Crystal record: Rb2MgGeTe4 (I-42m)

This crystal was modelled from K2MgSnTe4 (I-42m; itself a constructed crystal) by replacing Sn by Ge, then replacing K by Rb.

Our DFT code relaxed the cell in r2SCAN, with our DFT code's soft PAW datasets, plane waves to 500 eV, Gaussian smearing of 0.1 eV. That geometry also served for the hybrid HSE06 (VASP). A copy was also relaxed with PBEsol (our DFT code) and the machine-learned potential PET-OMAD-S.

Computing times, on virtual CPUs of a shared AMD EPYC server
Method | k-points | One run
r2SCAN (our DFT code) | 6×6×6 | 3.1 min on 1 CPU
PBEsol (our DFT code) | 6×6×6 | 1.8 min on 1 CPU
SCAN (VASP) | 6×6×6 | not given
TM (VASP) | 6×6×6 | not given
HSE06 (VASP) | 4×4×4 | not given
HISS (our DFT code) | 6×6×6 | 4.1 min on 8 CPUs
PET-OMAD-S | n/a | under 1 s on 1 CPU
One run is the wall time to compute the 8-atom cell from scratch, at fixed geometry with those k-points, plus any analysis of its bands, orbitals and charges, which differs between methods.

Spin-orbit coupling is left out of the properties listed below, though the crystal holds Te.

Tetragonal, I-42m (No. 121), with a = 8.908 Å, c = 7.238 Å
Mg 2a (0, 0, 0)
Rb 4c (0, 1/2, 0)
Ge 2b (0, 0, 1/2)
Te 8i (0.338, 0.338, 0.227)

Mg has 4 Te at 2.84 Å; Ge has 4 Te at 2.62 Å.

Property | r2SCAN | HSE06 | PBEsol | PET-OMAD-S
Band gap (eV) | 1.18 | 1.62 | 0.70 | n/a
Formation energy (eV/atom) | −0.868 | n/a | −0.685 | −0.684
Volume per atom (Å³) | 35.89 | n/a | 33.97 | 34.01
Bulk modulus (GPa) | n/a | n/a | 18 | 18
Harmonic-mean electron mass (m_e) | 0.433 | n/a | 0.357 | n/a
Harmonic-mean hole mass (m_e) | 0.74 | n/a | 0.70 | n/a
Shear modulus (GPa) | n/a | n/a | 9 | 11
Debye temperature from elasticity (K) | n/a | n/a | 144 | 152
Highest TO phonon at Γ (cm⁻¹) | 265 | n/a | 261 | 263

In r2SCAN the gap is indirect; the valence edge is mainly Te p; the conduction edge is mainly Te p and Ge s.

At 0 K, r2SCAN finds no imaginary vibration at the zone centre.